Relaxed surfaces of GeSi3O8 (P3221)

Miller indices refer to the conventional cell with roughly a = 10.1 Å, c = 5.6 Å. A slab's termination, or an adsorbate's site, needn't be the most stable one. Unless it was free, the lattice is the bulk crystal's, which may come from another functional.

A (10-10) slab (6 Ge, 48 O and 18 Si atoms), relaxed in r2SCAN with the first 38 atoms held:
72
Lattice="5.5056 0 0 0 10.0038 0 0 0 31.2735" pbc="T T F"
Ge 1.835 2.392 11.305
Si 1.835 7.325 11.305
O 0.567 3.388 11.937
O 0.638 8.253 11.871
O 2.474 1.365 12.538
O 2.449 6.406 12.48
O 4.867 0.385 13.104
O 4.751 5.299 13.133
Si 5.428 3.851 13.344
Ge 0 8.808 13.376
Si 3.67 1.339 13.625
Si 3.592 6.312 13.621
O 4.284 2.816 13.833
O 4.238 7.762 13.923
O 1.08 3.935 14.465
O 1.268 8.857 14.556
O 3.057 0.781 15.008
O 2.916 5.771 14.98
Si 1.757 4.842 15.614
Si 1.913 9.844 15.66
O 0.755 0.769 16.293
O 0.614 5.783 16.265
O 2.402 3.855 16.718
O 2.59 8.937 16.808
O 4.939 2.76 17.35
O 4.892 7.818 17.44
Si 0 6.341 17.649
Si 0.078 1.31 17.653
Ge 3.67 3.806 17.897
Si 3.749 8.853 17.929
O 4.425 0.297 18.141
O 4.309 5.387 18.17
O 1.197 6.367 18.735
O 1.222 1.404 18.794
O 3.103 8.39 19.336
O 3.032 3.251 19.403
Si 1.835 2.323 19.968
Ge 1.835 7.394 19.968
O 0.901 6.952 7.645
O 0.138 0.088 7.894
Si 0.701 8.52 8.266
O 4.433 2.598 8.378
O 2.336 4.657 8.413
O 2.245 8.9 8.566
Si 1.014 5.665 8.712
Si 5.238 1.297 8.988
O 5.038 4.953 8.973
Si 3.709 3.929 9.087
O 4.981 8.096 9.246
Ge 3.588 9.04 9.655
O 1.052 1.629 9.902
O 4.09 0.653 9.961
O 1.435 6.381 10.103
O 3.135 3.411 10.561
O 3.05 8.366 11.115
O 0.62 3.364 20.158
O 0.535 8.413 20.712
O 2.235 1.379 21.17
O 5.086 5.655 21.313
O 2.618 6.631 21.371
Ge 0.082 4.038 21.619
O 4.195 3.094 22.027
Si 5.467 8.931 22.186
Si 3.939 6.299 22.285
O 4.138 9.955 22.3
Si 2.656 0.663 22.561
O 1.425 3.898 22.707
O 4.743 7.6 22.896
O 1.334 9.659 22.861
Si 2.969 3.518 23.008
O 3.532 5.089 23.379
O 2.769 1.951 23.628

A (10-10) slab (6 Ge, 48 O and 18 Si atoms), relaxed in r2SCAN with the first 36 atoms held:
72
Lattice="5.5056 0 0 0 10.0038 0 0 0 30.6845" pbc="T T F"
O 3.057 0.781 11.285
O 2.916 5.771 11.258
Si 1.757 4.842 11.891
Si 1.913 9.844 11.937
O 0.614 5.783 12.543
O 0.755 0.769 12.571
O 2.402 3.855 12.995
O 2.59 8.937 13.086
O 4.939 2.76 13.628
O 4.892 7.818 13.718
Si 0.078 1.31 13.93
Si 0 6.341 13.926
Ge 3.67 3.806 14.175
Si 3.749 8.853 14.207
O 4.425 0.297 14.418
O 4.309 5.387 14.447
O 1.197 6.367 15.013
O 1.222 1.404 15.071
O 3.103 8.39 15.614
O 3.032 3.251 15.68
Si 1.835 2.323 16.246
Ge 1.835 7.394 16.246
O 0.638 3.251 16.812
O 0.567 8.39 16.878
O 2.449 1.404 17.421
O 2.474 6.367 17.479
O 4.867 5.387 18.045
O 4.751 0.297 18.074
Ge 0 3.806 18.317
Si 5.428 8.853 18.285
Si 3.592 1.31 18.562
Si 3.67 6.341 18.566
O 4.284 7.818 18.774
O 4.238 2.76 18.864
O 1.08 8.937 19.406
O 1.268 3.855 19.496
O 0.711 0.95 6.625
Ge 0.955 1.891 7.918
O 0.149 3.39 8.292
O 0.371 8.509 8.261
O 2.91 9.247 8.382
O 2.318 1.923 9.008
O 2.28 6.849 9.064
Si 1.736 8.38 9.113
Ge 4.499 9.134 9.084
O 4.816 0.841 9.426
O 4.676 5.509 9.396
Si 5.265 4.037 9.715
Si 3.517 1.696 10.038
Si 3.563 6.501 10.008
O 4.239 7.944 10.38
O 4.129 3.126 10.453
O 1.039 4.034 10.702
O 1.42 8.932 10.653
O 2.795 0.897 19.916
O 3.112 5.736 19.948
Si 1.738 9.835 20.542
Si 2.034 4.775 20.641
O 0.458 0.502 21.306
O 2.575 8.718 21.322
O 0.88 5.65 21.362
O 3.037 3.879 21.738
Si 4.361 3.583 22.621
Si 0.23 6.372 22.737
O 4.38 7.225 22.741
Si 5.475 0.389 22.878
O 4.923 2.141 22.935
Ge 2.785 8.47 23.009
O 5.136 4.8 23.287
O 1.578 7.081 23.403
O 4.051 9.751 23.364
O 1.29 9.787 23.594

A (02-21) slab (12 Ge, 96 O and 36 Si atoms), relaxed in r2SCAN with the first 64 atoms held:
144
Lattice="10.0038 0 0 5.0019 14.0109 0 0 0 26.8879" pbc="T T F"
Si 8.694 6.748 11.244
Ge 6.198 13.849 11.249
Si 3.663 6.807 11.295
Si 11.154 13.891 11.322
O 6.752 9.836 11.446
O 9.223 2.772 11.481
O 11.617 9.739 11.455
O 7.187 1.081 11.645
O 2.242 1.173 11.603
O 4.233 2.866 11.59
O 9.706 7.96 11.577
O 4.617 8.07 11.626
Si 10.163 4.074 11.675
Si 7.681 11.126 11.742
Ge 12.614 11.126 11.742
Si 5.161 4.168 11.808
O 12.189 7.161 11.838
O 9.619 0.172 11.858
O 4.705 0.281 11.907
O 9.235 5.376 11.894
O 7.244 7.068 11.88
O 4.221 5.47 12.003
O 6.752 12.417 12.037
O 11.617 12.514 12.029
Si 8.664 1.434 12.188
Si 3.692 1.493 12.24
Ge 6.198 8.403 12.235
Si 11.154 8.361 12.161
O 11.15 3.898 12.942
O 8.599 10.882 13.045
O 6.068 3.99 13.129
O 13.64 10.866 13.106
O 3.598 1.687 13.843
O 8.639 1.703 13.782
O 11.07 8.579 13.759
O 6.148 8.671 13.946
Si 8.694 11.075 14.648
Si 6.153 4.207 14.726
Ge 11.2 4.165 14.653
Si 13.666 11.134 14.7
O 6.616 0.055 14.859
O 1.75 0.152 14.851
O 9.223 7.099 14.885
O 7.187 5.408 15.049
O 2.242 5.5 15.007
O 4.233 7.193 14.994
O 9.706 12.287 14.981
O 4.617 12.397 15.03
Si 2.679 1.442 15.146
Ge 7.612 1.442 15.146
Si 10.163 8.401 15.08
Si 5.161 8.495 15.213
O 12.189 11.488 15.243
O 9.619 4.499 15.262
O 4.705 4.608 15.311
O 9.235 9.703 15.298
O 7.244 11.395 15.285
O 1.75 2.733 15.442
O 6.616 2.83 15.433
O 4.221 9.797 15.407
Si 3.692 5.82 15.644
Si 8.664 5.761 15.593
Ge 6.198 12.73 15.639
Si 11.154 12.688 15.566
O 3.59 7.42 6.979
O 9.564 1.051 7.344
O 7.292 8.05 7.406
O 4.611 1.087 7.453
O 11.688 5.324 8.053
O 6.617 5.544 8.129
O 7.292 2.779 8.169
Ge 2.761 6.725 8.217
O 4.716 9.997 8.18
O 9.111 12.584 8.224
O 13.982 12.585 8.179
Si 8.804 2.205 8.305
O 2.232 2.731 8.299
Ge 6.27 9.235 8.296
Si 3.748 2.188 8.403
O 9.75 3.502 8.363
O 12.226 10.617 8.381
O 7.222 10.708 8.375
O 4.623 3.54 8.489
O 9.717 9.989 8.576
Si 14.638 13.999 8.623
Si 4.684 0.008 8.718
Si 7.193 6.952 8.664
Si 11.193 9.465 8.657
Si 11.256 3.966 8.776
Si 13.745 11.112 8.789
Ge 6.249 4.011 8.853
O 11.461 7.963 8.855
Si 8.653 11.194 8.895
O 8.758 1.065 9.513
O 6.194 7.963 9.528
O 5.983 13.651 9.492
O 3.736 1.032 9.587
O 8.49 6.655 9.617
O 3.612 6.445 9.736
O 10.977 13.707 9.683
O 11.156 4.181 10.391
O 13.726 11.25 10.405
O 8.664 11.403 10.492
O 6.242 4.265 10.583
O 11.244 8.303 16.305
O 3.662 1.166 16.396
O 8.724 1.319 16.483
O 6.154 8.388 16.497
O 8.613 6.123 17.152
O 10.977 12.872 17.205
O 3.488 5.913 17.271
O 8.738 11.537 17.301
O 11.196 4.605 17.36
O 13.76 11.503 17.375
O 5.983 12.929 17.396
Si 3.651 1.375 17.993
O 6.459 4.606 18.033
Ge 11.251 8.557 18.035
Si 8.743 1.456 18.099
Si 6.254 8.603 18.112
Si 6.191 3.104 18.231
Si 2.191 5.617 18.224
Si 9.686 12.561 18.17
O 4.715 2.58 18.312
Si 4.635 12.58 18.265
O 9.625 9.028 18.399
O 2.22 1.86 18.513
O 7.224 1.952 18.507
O 4.748 9.067 18.525
Si 8.749 10.38 18.485
Ge 1.268 3.333 18.592
O 7.234 9.837 18.589
Si 3.802 10.363 18.583
O 9.718 2.571 18.708
Ge 7.763 5.844 18.671
O 12.294 9.789 18.719
O 9.111 13.996 18.664
O 13.982 13.995 18.709
O 11.619 7.025 18.759
O 6.686 7.245 18.835
O 9.613 11.482 19.435
O 2.29 4.518 19.482
O 4.562 11.517 19.544
O 8.592 5.149 19.909

A (01-11) slab (9 Ge, 72 O and 27 Si atoms), relaxed in r2SCAN with the first 38 atoms held:
108
Lattice="10.0038 0 0 5.0019 10.2649 0 0 0 27.6834" pbc="T T F"
Si 10.163 4.618 11.44
Si 5.161 4.663 11.597
Si 8.694 7.284 11.92
Si 3.663 7.323 11.988
O 9.235 5.774 12.078
O 4.221 5.826 12.212
O 8.639 1.683 12.642
O 11.15 4.032 12.577
O 7.244 7.375 12.627
O 12.189 7.476 12.618
O 9.706 8.317 12.636
O 3.598 1.647 12.694
O 4.617 8.404 12.719
O 6.068 4.056 12.784
O 11.617 10.035 13.111
O 6.752 10.13 13.135
Si 11.154 8.502 13.321
Ge 6.198 8.517 13.404
Si 2.679 0.984 13.842
Ge 7.612 0.984 13.842
Ge 11.2 3.717 14.28
Si 6.153 3.732 14.363
O 1.75 2.104 14.548
O 6.616 2.198 14.573
O 11.07 8.177 14.9
O 3.598 0.322 14.99
O 8.639 0.286 15.042
O 9.619 3.829 14.965
O 4.705 3.916 15.047
O 7.187 4.758 15.066
O 12.246 4.858 15.057
O 6.148 8.202 15.106
O 9.223 6.407 15.471
O 4.233 6.46 15.605
Si 8.664 4.911 15.695
Si 3.692 4.949 15.763
Si 10.163 7.571 16.087
Si 5.161 7.616 16.243
O 5.704 0.488 8.198
O 2.412 1.048 8.172
O 4.377 2.374 8.18
O 10.155 4.739 8.191
O 5.164 4.924 8.263
O 8.78 9.254 8.322
O 11.814 6.89 8.361
O 7.15 6.984 8.382
Si 4.047 0.676 8.546
O 9.874 2.063 8.474
O 7.756 4.017 8.528
O 13.074 9.627 8.468
O 2.692 4.397 8.58
Si 9.274 3.497 8.735
Si 4.142 3.787 8.745
Si 11.48 5.392 8.842
Ge 6.709 5.398 8.911
Si 7.724 8.372 9.152
Si 6.847 0.208 9.252
Ge 12.552 8.164 9.304
Ge 1.173 0.867 9.403
O 6.509 9.32 9.664
O 4.194 0.822 10.245
O 7.395 1.484 10.175
O 11.463 9.193 10.256
O 11.15 5.364 10.424
O 3.698 7.43 10.371
O 8.539 7.645 10.377
O 9.861 0.645 10.619
O 1.951 2.11 10.583
O 9.287 3.402 10.614
O 6.29 5.278 10.612
O 4.271 3.513 10.678
Si 8.765 1.696 11.024
Si 3.446 1.934 11.098
Si 3.446 0.035 16.585
Si 8.765 0.273 16.659
O 9.273 8.72 17.005
O 9.861 1.324 17.064
O 11.292 6.956 17.071
O 14.289 8.832 17.069
O 6.953 10.124 17.1
O 3.538 4.589 17.307
O 8.7 4.804 17.313
O 6.148 6.87 17.259
O 4.194 1.146 17.439
O 6.461 3.041 17.428
O 7.395 0.484 17.508
O 1.507 2.913 18.019
Ge 1.173 1.102 18.281
Si 6.847 1.761 18.432
Ge 7.55 4.07 18.379
Si 2.722 3.862 18.532
Si 6.478 6.842 18.842
Ge 11.711 6.836 18.773
Si 9.144 8.447 18.938
Si 4.272 8.737 18.948
Si 4.047 1.293 19.137
O 7.694 7.837 19.104
O 8.072 2.606 19.216
O 12.758 8.217 19.156
O 14.876 10.17 19.209
O 12.152 5.249 19.302
O 6.812 5.343 19.322
O 3.778 2.98 19.361
O 10.166 7.31 19.42
O 2.412 0.921 19.511
O 5.704 1.48 19.486
O 5.153 7.495 19.492
O 9.379 9.86 19.503

A (10-10) slab (9 Ge, 72 O and 27 Si atoms), relaxed in r2SCAN with the first 42 atoms held:
108
Lattice="5.5056 0 0 0 10.0038 0 0 0 39.937" pbc="T T F"
O 3.057 0.781 15.008
O 2.916 5.771 14.98
Si 1.757 4.842 15.614
Si 1.913 9.844 15.66
O 0.755 0.769 16.293
O 0.614 5.783 16.265
O 2.402 3.855 16.718
O 2.59 8.937 16.808
O 4.939 2.76 17.35
O 4.892 7.818 17.44
Si 0 6.341 17.649
Si 0.078 1.31 17.653
Ge 3.67 3.806 17.897
Si 3.749 8.853 17.929
O 4.425 0.297 18.141
O 4.309 5.387 18.17
O 1.197 6.367 18.735
O 1.222 1.404 18.794
O 3.103 8.39 19.336
O 3.032 3.251 19.403
Si 1.835 2.323 19.968
Ge 1.835 7.394 19.968
O 0.638 3.251 20.534
O 0.567 8.39 20.601
O 2.449 1.404 21.143
O 2.474 6.367 21.201
O 4.751 0.297 21.796
O 4.867 5.387 21.767
Ge 0 3.806 22.04
Si 5.428 8.853 22.008
Si 3.592 1.31 22.284
Si 3.67 6.341 22.288
O 4.284 7.818 22.497
O 4.238 2.76 22.587
O 1.08 8.937 23.129
O 1.268 3.855 23.219
O 2.916 0.769 23.644
O 3.057 5.783 23.671
Si 1.913 4.842 24.323
Si 1.757 9.844 24.277
O 0.614 0.781 24.929
O 0.755 5.771 24.957
O 0.931 7.147 7.775
O 0.088 0.168 7.954
O 4.414 2.703 8.346
O 2.445 4.856 8.385
Si 0.651 8.658 8.451
Si 1.122 5.826 8.778
O 2.139 9.094 8.909
Si 5.216 1.417 8.996
Si 3.806 4.097 9.028
O 5.165 5.056 8.957
O 4.905 8.209 9.4
O 1.079 1.853 9.787
Ge 3.544 9.157 9.922
O 4.123 0.788 10.055
O 1.549 6.474 10.197
O 3.25 3.618 10.515
Ge 1.936 2.607 11.135
O 2.99 8.465 11.396
Si 1.845 7.308 11.533
O 0.683 3.553 11.892
O 0.485 8.033 11.999
O 2.48 1.511 12.406
O 2.467 6.274 12.579
O 4.797 0.355 13.063
O 4.845 5.346 13.196
Si 5.496 3.871 13.321
Ge 5.425 8.795 13.447
Si 3.63 1.366 13.573
O 4.334 2.816 13.745
Si 3.645 6.304 13.678
O 4.18 7.776 14.075
O 1.109 3.89 14.485
O 1.261 8.876 14.542
O 2.409 8.876 25.395
O 2.561 3.89 25.452
O 4.996 7.776 25.862
O 4.842 2.816 26.192
Si 0.025 6.304 26.259
Si 0.04 1.366 26.364
Ge 3.751 8.795 26.49
Si 3.68 3.871 26.616
O 4.331 5.346 26.741
O 4.379 0.355 26.874
O 1.203 6.274 27.358
O 1.19 1.511 27.53
O 3.186 8.033 27.938
O 2.987 3.553 28.045
Si 1.825 7.308 28.404
O 0.681 8.465 28.541
Ge 1.734 2.607 28.802
O 0.42 3.618 29.422
O 2.121 6.474 29.74
O 5.054 0.788 29.882
Ge 0.126 9.157 30.015
O 2.591 1.853 30.15
O 4.272 8.209 30.537
Si 3.961 1.417 30.941
Si 5.37 4.097 30.909
O 4.011 5.056 30.98
O 1.531 9.094 31.028
Si 2.548 5.826 31.159
Si 3.019 8.658 31.486
O 4.762 2.703 31.591
O 1.226 4.856 31.552
O 3.582 0.168 31.983
O 2.739 7.147 32.162

A (02-21) slab (18 Ge, 144 O and 54 Si atoms), relaxed in r2SCAN with the first 72 atoms held:
216
Lattice="10.0038 0 0 5.0019 14.0109 0 0 0 33.6966" pbc="T T F"
O 3.598 1.687 13.843
O 8.639 1.703 13.782
O 11.07 8.579 13.759
O 6.148 8.671 13.946
Si 8.694 11.075 14.648
Si 6.153 4.207 14.726
Ge 11.2 4.165 14.653
Si 13.666 11.134 14.7
O 6.616 0.055 14.859
O 1.75 0.152 14.851
O 9.223 7.099 14.885
O 7.187 5.408 15.049
O 2.242 5.5 15.007
O 4.233 7.193 14.994
O 9.706 12.287 14.981
O 4.617 12.397 15.03
Si 2.679 1.442 15.146
Ge 7.612 1.442 15.146
Si 10.163 8.401 15.08
Si 5.161 8.495 15.213
O 12.189 11.488 15.243
O 9.619 4.499 15.262
O 4.705 4.608 15.311
O 9.235 9.703 15.298
O 7.244 11.395 15.285
O 1.75 2.733 15.442
O 6.616 2.83 15.433
O 4.221 9.797 15.407
Si 3.692 5.82 15.644
Si 8.664 5.761 15.593
Ge 6.198 12.73 15.639
Si 11.154 12.688 15.566
O 11.15 8.225 16.347
O 3.598 1.198 16.449
O 8.639 1.182 16.51
O 6.068 8.317 16.534
O 3.598 6.014 17.248
O 8.639 6.03 17.187
O 11.07 12.906 17.163
O 6.148 12.998 17.35
Si 3.692 1.391 18.052
Si 8.664 1.45 18.104
Si 6.153 8.534 18.131
Ge 11.2 8.492 18.057
O 6.616 4.382 18.263
O 1.75 4.479 18.255
O 9.223 11.426 18.289
O 4.705 2.603 18.386
O 9.619 2.713 18.435
O 12.246 9.827 18.412
O 4.233 11.52 18.398
O 7.187 9.735 18.454
Si 10.163 12.728 18.484
O 7.187 1.804 18.647
Si 2.679 5.769 18.551
Ge 7.612 5.769 18.551
Si 5.161 12.822 18.617
O 4.233 0.019 18.703
O 2.242 1.711 18.689
O 9.619 8.826 18.666
O 4.705 8.935 18.715
O 9.223 0.113 18.812
O 11.754 7.06 18.846
O 6.616 7.157 18.838
Ge 1.196 3.046 19.044
Si 6.153 3.004 18.97
Si 3.692 10.147 19.049
Si 8.664 10.088 18.997
O 11.15 12.552 19.751
O 3.598 5.525 19.853
O 8.639 5.509 19.914
O 6.068 12.644 19.938
O 3.698 7.456 7.231
O 4.497 1.035 7.436
O 9.473 1.063 7.401
O 7.114 8.011 7.357
O 4.764 10.17 8.033
O 2.163 2.712 8.148
O 7.243 2.81 8.138
O 11.669 5.355 8.108
O 6.457 5.537 8.165
Si 8.749 2.253 8.332
Ge 6.219 9.262 8.261
O 9.167 12.482 8.277
O 13.807 12.639 8.31
Si 3.646 2.133 8.378
O 9.708 3.543 8.384
Ge 2.739 6.762 8.374
O 7.333 10.6 8.396
O 4.547 3.459 8.55
Si 7.025 6.963 8.64
Si 9.524 0.025 8.695
Si 11.253 3.947 8.732
O 12.24 10.544 8.734
Si 9.585 13.982 8.704
Si 13.754 11.112 8.833
Ge 6.163 3.982 8.862
O 11.52 7.919 9.15
O 9.79 9.951 9.116
Si 8.687 11.138 9.051
Si 11.275 9.444 9.398
O 6.085 8.014 9.539
O 5.88 13.676 9.541
O 3.568 0.964 9.565
O 8.698 1.15 9.585
O 8.363 6.734 9.552
O 10.922 13.876 9.636
O 3.611 6.269 9.855
O 11.284 3.976 10.365
O 4.008 11.138 10.461
O 6.25 4.197 10.593
O 8.459 11.601 10.578
Si 8.67 6.748 11.146
O 11.657 9.618 11.2
Ge 6.085 13.837 11.295
Si 11.094 13.906 11.262
Si 3.676 6.648 11.395
O 9.217 2.782 11.548
O 9.717 7.953 11.531
O 6.742 9.803 11.486
O 4.267 2.758 11.594
Si 10.254 4.021 11.612
O 9.355 5.371 11.604
Ge 12.754 11.113 11.647
O 11.644 12.423 11.712
O 2.13 1.11 11.79
O 7.084 1.068 11.751
Si 5.211 4.049 11.839
O 4.543 7.971 11.797
Si 7.555 11.152 11.831
O 9.505 0.097 11.948
O 4.663 0.144 11.981
O 7.305 7.012 11.985
O 12.197 7.041 11.972
O 4.29 5.351 12.139
O 6.536 12.371 12.121
Si 3.662 1.406 12.247
Si 8.608 1.43 12.186
Si 11.157 8.227 12.182
Ge 6.184 8.328 12.227
O 11.173 3.955 12.938
O 6.135 3.893 13.147
O 13.55 10.773 13.115
O 8.57 10.894 13.056
O 6.135 3.319 20.55
O 13.572 10.328 20.641
O 8.548 10.45 20.581
O 1.169 3.257 20.759
Si 3.662 5.805 21.449
Si 8.608 5.782 21.511
Ge 11.186 12.895 21.469
Si 6.155 12.995 21.515
O 4.29 1.861 21.557
O 11.538 8.851 21.576
O 2.193 0.17 21.725
O 7.305 0.2 21.711
O 4.663 7.067 21.716
O 9.505 7.115 21.748
Si 5.211 3.163 21.857
O 7.084 6.144 21.946
O 12.134 6.101 21.906
Si 12.557 10.07 21.865
O 9.545 13.252 21.9
O 6.642 8.8 21.984
Ge 7.752 10.11 22.049
O 9.355 1.841 22.093
Si 10.254 3.191 22.085
O 9.217 4.429 22.149
O 4.267 4.454 22.103
O 11.744 11.419 22.21
O 14.719 13.269 22.166
Si 3.676 0.563 22.301
Si 6.092 7.317 22.435
Ge 11.086 7.386 22.402
O 6.655 11.604 22.497
Si 8.67 0.464 22.551
O 6.25 3.014 23.103
O 3.457 9.621 23.119
O 9.009 10.085 23.236
O 1.28 3.235 23.332
O 3.611 0.943 23.841
O 8.363 0.477 24.145
O 8.698 6.062 24.111
O 3.568 6.247 24.132
O 5.92 7.346 24.06
O 10.882 7.547 24.156
O 11.087 13.208 24.158
Si 6.273 11.778 24.298
O 6.518 13.303 24.547
Si 3.685 10.084 24.645
O 4.788 11.272 24.581
Ge 6.163 3.23 24.835
Si 8.752 10.11 24.863
Si 1.249 3.264 24.965
Si 4.583 7.24 24.993
Si 9.524 7.187 25.002
O 7.238 10.679 24.962
Si 7.025 0.248 25.057
O 4.547 3.753 25.147
Ge 2.739 0.45 25.322
O 9.708 3.669 25.312
Si 3.646 5.078 25.319
O 12.335 10.623 25.301
Si 8.749 4.958 25.364
O 8.805 8.584 25.387
O 4.165 8.74 25.42
Ge 11.22 11.961 25.436
O 6.457 1.675 25.532
O 2.163 4.5 25.549
O 1.665 1.857 25.589
O 7.243 4.401 25.558
O 9.766 11.053 25.663
O 9.473 6.149 26.296
O 4.497 6.176 26.261
O 12.116 13.211 26.34
O 8.7 13.766 26.466
